Relaxed structures: P4/nmm SnO(001) on Pa-3 PtP2(100)

5 cells of SnO(001) on 2 of PtP2(100), with [2-10] along [011]; the film is strained by −4.9% and −4.9% in the plane and +4.5% along its normal. The learned potential PET-MAD placed the film on the substrate, for up to three pairs of terminations. DFT then relaxed up to 6 Å on each side of the interface, with the rest of the substrate held and the rest of the film rigid, and the same atoms of each slab alone.

The interface (50 O, 64 P, 32 Pt and 50 Sn atoms), relaxed in r2SCAN+rVV10:
196
Lattice="5.7128 5.7128 0 -5.7128 5.7128 0 0 0 60.48" pbc="T T F"
P -0.693 0.727 7.055
P -2.164 3.588 7.06
P 3.548 3.588 7.06
P -0.693 6.44 7.055
Pt -0.045 2.86 7.735
Pt -2.813 5.716 7.738
Pt 2.9 5.716 7.738
Pt -0.045 8.573 7.735
P 2.221 2.241 8.158
P -5.08 5.098 8.16
P 0.633 5.098 8.16
P 2.221 7.954 8.158
P -0.634 2.217 9.881
P -2.221 5.073 9.883
P 3.492 5.073 9.883
P -0.634 7.93 9.881
Pt 2.852 2.851 10.493
Pt -5.708 5.709 10.494
Pt 0.004 5.709 10.494
Pt 2.852 8.563 10.493
P 0.638 3.492 11.1
P -3.494 6.349 11.101
P 2.219 6.349 11.101
P 0.638 9.205 11.1
P -0.628 0.628 12.705
P -2.229 3.484 12.705
P 3.484 3.484 12.705
P -0.628 6.341 12.705
Pt 0 2.856 13.333
Pt -2.856 5.713 13.333
Pt 2.856 5.713 13.333
Pt 0 8.569 13.333
P 2.228 2.229 13.961
P -5.085 5.085 13.961
P 0.628 5.085 13.961
P 2.228 7.941 13.961
P -0.628 2.228 15.562
P -2.229 5.085 15.562
P 3.484 5.085 15.562
P -0.628 7.941 15.562
Pt 0 0 16.19
Pt -2.856 2.856 16.19
Pt 2.856 2.856 16.19
Pt 0 5.713 16.19
P 0.628 3.484 16.818
P -3.484 6.341 16.818
P 2.228 6.341 16.818
P 0.628 9.197 16.818
P -0.628 0.628 18.418
P -2.229 3.484 18.418
P 3.484 3.484 18.418
P -0.628 6.341 18.418
Pt 0 2.856 19.046
Pt -2.856 5.713 19.046
Pt 2.856 5.713 19.046
Pt 0 8.569 19.046
P 2.228 2.229 19.674
P -5.085 5.085 19.674
P 0.628 5.085 19.674
P 2.228 7.941 19.674
P -0.628 2.228 21.275
P -2.229 5.085 21.275
P 3.484 5.085 21.275
P -0.628 7.941 21.275
Pt 0 0 21.903
Pt -2.856 2.856 21.903
Pt 2.856 2.856 21.903
Pt 0 5.713 21.903
P 0.628 3.484 22.53
P -3.484 6.341 22.53
P 2.228 6.341 22.53
P 0.628 9.197 22.53
P -0.613 0.628 24.141
P -2.217 3.475 24.13
P -0.62 6.347 24.128
P -2.21 9.191 24.136
Pt 2.869 5.695 24.744
Pt 0.02 8.566 24.748
Pt 0.014 2.857 24.776
Pt -2.836 5.706 24.763
P 0.655 5.073 25.347
P -5.065 5.065 25.372
P -3.458 7.932 25.394
P 2.235 7.922 25.374
P 3.533 5.048 26.982
P -2.175 5.063 27.001
P -0.55 7.938 27.036
P -0.626 2.242 27.059
Pt 0.09 5.725 27.545
Pt -2.852 2.87 27.581
Pt -5.697 5.702 27.561
Pt -2.799 8.513 27.637
P 0.713 3.545 28.166
P -3.511 6.322 28.155
P 2.314 6.361 28.235
P 0.674 9.234 28.299
Sn 4.586 6.137 30.059
Sn -3.012 4.85 30.207
Sn -2.144 8.423 30.299
Sn 1.161 7.346 30.381
Sn -0.255 3.972 30.53
O -4.931 5.542 31.151
O -0.566 2.042 31.32
O 4.102 4.49 31.307
O 1.791 3.242 31.388
O -2.581 6.614 31.47
O 2.885 6.678 31.458
O 0.598 5.624 31.56
O -0.463 7.989 31.59
O 1.975 9.029 31.597
O -1.287 4.248 32.417
Sn 1.239 1.47 32.487
Sn 2.386 4.956 32.625
Sn 0.185 9.755 32.594
Sn -2.207 2.49 32.906
Sn -1.009 6.222 32.964
Sn 0.142 3.827 35.579
Sn -3.285 4.969 35.579
Sn 4.713 6.112 35.579
Sn 1.285 7.254 35.579
Sn -2.143 8.397 35.579
O -0.428 2.112 36.79
O 1.857 3.255 36.791
O -1.571 4.398 36.791
O 4.142 4.397 36.79
O -4.998 5.54 36.791
O 0.714 5.54 36.79
O -2.713 6.682 36.79
O 2.999 6.683 36.791
O -0.428 7.826 36.791
O 1.857 8.967 36.79
Sn 1.286 1.541 38.003
Sn -2.142 2.683 38.003
Sn 2.429 4.968 38.003
Sn -0.999 6.111 38.003
Sn 0.144 9.539 38.003
Sn 0.142 3.827 40.564
Sn -3.285 4.969 40.564
Sn 4.713 6.112 40.564
Sn 1.285 7.254 40.564
Sn -2.143 8.397 40.564
O -0.428 2.112 41.775
O 1.857 3.255 41.776
O -1.571 4.398 41.776
O 4.142 4.397 41.775
O -4.998 5.54 41.776
O 0.714 5.54 41.775
O -2.713 6.682 41.775
O 2.999 6.683 41.776
O -0.428 7.826 41.776
O 1.857 8.967 41.775
Sn 1.286 1.541 42.989
Sn -2.142 2.683 42.989
Sn 2.429 4.968 42.989
Sn -0.999 6.111 42.989
Sn 0.144 9.539 42.989
Sn 0.142 3.827 45.549
Sn -3.285 4.969 45.549
Sn 4.713 6.112 45.549
Sn 1.285 7.254 45.549
Sn -2.143 8.397 45.549
O -0.428 2.112 46.76
O 1.857 3.255 46.761
O -1.571 4.398 46.761
O 4.142 4.397 46.76
O -4.998 5.54 46.761
O 0.714 5.54 46.76
O -2.713 6.682 46.76
O 2.999 6.683 46.761
O -0.428 7.826 46.761
O 1.857 8.967 46.76
Sn 1.286 1.541 47.974
Sn -2.142 2.683 47.974
Sn 2.429 4.968 47.974
Sn -0.999 6.111 47.974
Sn 0.144 9.539 47.974
Sn 0.136 3.836 50.771
Sn -3.292 4.978 50.771
Sn 4.706 6.121 50.771
Sn 1.279 7.263 50.771
Sn -2.149 8.406 50.771
O -0.437 2.122 51.981
O 1.849 3.264 51.982
O -1.579 4.407 51.982
O 4.133 4.407 51.981
O -5.007 5.549 51.982
O 0.705 5.55 51.981
O -2.723 6.692 51.981
O 2.991 6.692 51.982
O -0.436 7.834 51.982
O 1.848 8.977 51.981
Sn 1.277 1.55 53.208
Sn -2.151 2.693 53.208
Sn 2.419 4.978 53.208
Sn -1.009 6.12 53.208
Sn 0.134 9.548 53.208

The strained slab of P4/nmm SnO(001) alone (50 O and 50 Sn atoms), relaxed in r2SCAN+rVV10:
100
Lattice="5.7128 5.7128 0 -5.7128 5.7128 0 0 0 36" pbc="T T F"
Sn 0.34 3.783 6.613
Sn -3.088 4.926 6.613
Sn 4.91 6.069 6.613
Sn 1.482 7.211 6.613
Sn -1.946 8.354 6.613
O -0.231 2.07 7.829
O 2.053 3.212 7.829
O -1.374 4.355 7.83
O 4.339 4.355 7.829
O -4.802 5.497 7.83
O 0.911 5.497 7.829
O -2.516 6.64 7.829
O 3.196 6.639 7.83
O -0.232 7.782 7.829
O 2.054 8.925 7.829
Sn 1.483 1.498 9.043
Sn -1.945 2.64 9.043
Sn 2.625 4.926 9.043
Sn -0.802 6.068 9.043
Sn 0.34 9.496 9.042
Sn 0.344 3.778 11.801
Sn -3.083 4.921 11.801
Sn 4.915 6.064 11.801
Sn 1.487 7.206 11.801
Sn -1.941 8.349 11.801
O -0.226 2.064 13.012
O 2.059 3.207 13.013
O -1.369 4.35 13.013
O 4.344 4.349 13.012
O -4.797 5.492 13.013
O 0.916 5.492 13.012
O -2.511 6.634 13.012
O 3.201 6.635 13.013
O -0.226 7.777 13.013
O 2.059 8.919 13.012
Sn 1.488 1.493 14.226
Sn -1.94 2.635 14.226
Sn 2.631 4.92 14.226
Sn -0.797 6.063 14.226
Sn 0.345 9.491 14.226
Sn 0.344 3.778 16.786
Sn -3.083 4.921 16.786
Sn 4.915 6.064 16.786
Sn 1.487 7.206 16.786
Sn -1.941 8.349 16.786
O -0.226 2.064 17.997
O 2.059 3.207 17.998
O -1.369 4.35 17.998
O 4.344 4.349 17.997
O -4.797 5.492 17.998
O 0.916 5.492 17.997
O -2.511 6.634 17.997
O 3.201 6.635 17.998
O -0.226 7.777 17.998
O 2.059 8.919 17.997
Sn 1.488 1.493 19.211
Sn -1.94 2.635 19.211
Sn 2.631 4.92 19.211
Sn -0.797 6.063 19.211
Sn 0.345 9.491 19.211
Sn 0.344 3.778 21.771
Sn -3.083 4.921 21.771
Sn 4.915 6.064 21.771
Sn 1.487 7.206 21.771
Sn -1.941 8.349 21.771
O -0.226 2.064 22.982
O 2.059 3.207 22.983
O -1.369 4.35 22.983
O 4.344 4.349 22.982
O -4.797 5.492 22.983
O 0.916 5.492 22.982
O -2.511 6.634 22.982
O 3.201 6.635 22.983
O -0.226 7.777 22.983
O 2.059 8.919 22.982
Sn 1.488 1.493 24.196
Sn -1.94 2.635 24.196
Sn 2.631 4.92 24.196
Sn -0.797 6.063 24.196
Sn 0.345 9.491 24.196
Sn 0.338 3.787 26.994
Sn -3.09 4.93 26.994
Sn 4.908 6.073 26.994
Sn 1.481 7.215 26.994
Sn -1.947 8.358 26.994
O -0.236 2.073 28.203
O 2.051 3.216 28.204
O -1.377 4.358 28.204
O 4.335 4.359 28.203
O -4.805 5.501 28.204
O 0.907 5.501 28.203
O -2.521 6.644 28.203
O 3.193 6.644 28.204
O -0.235 7.786 28.204
O 2.05 8.929 28.203
Sn 1.478 1.502 29.43
Sn -1.949 2.644 29.43
Sn 2.621 4.929 29.43
Sn -0.807 6.072 29.43
Sn 0.336 9.5 29.43
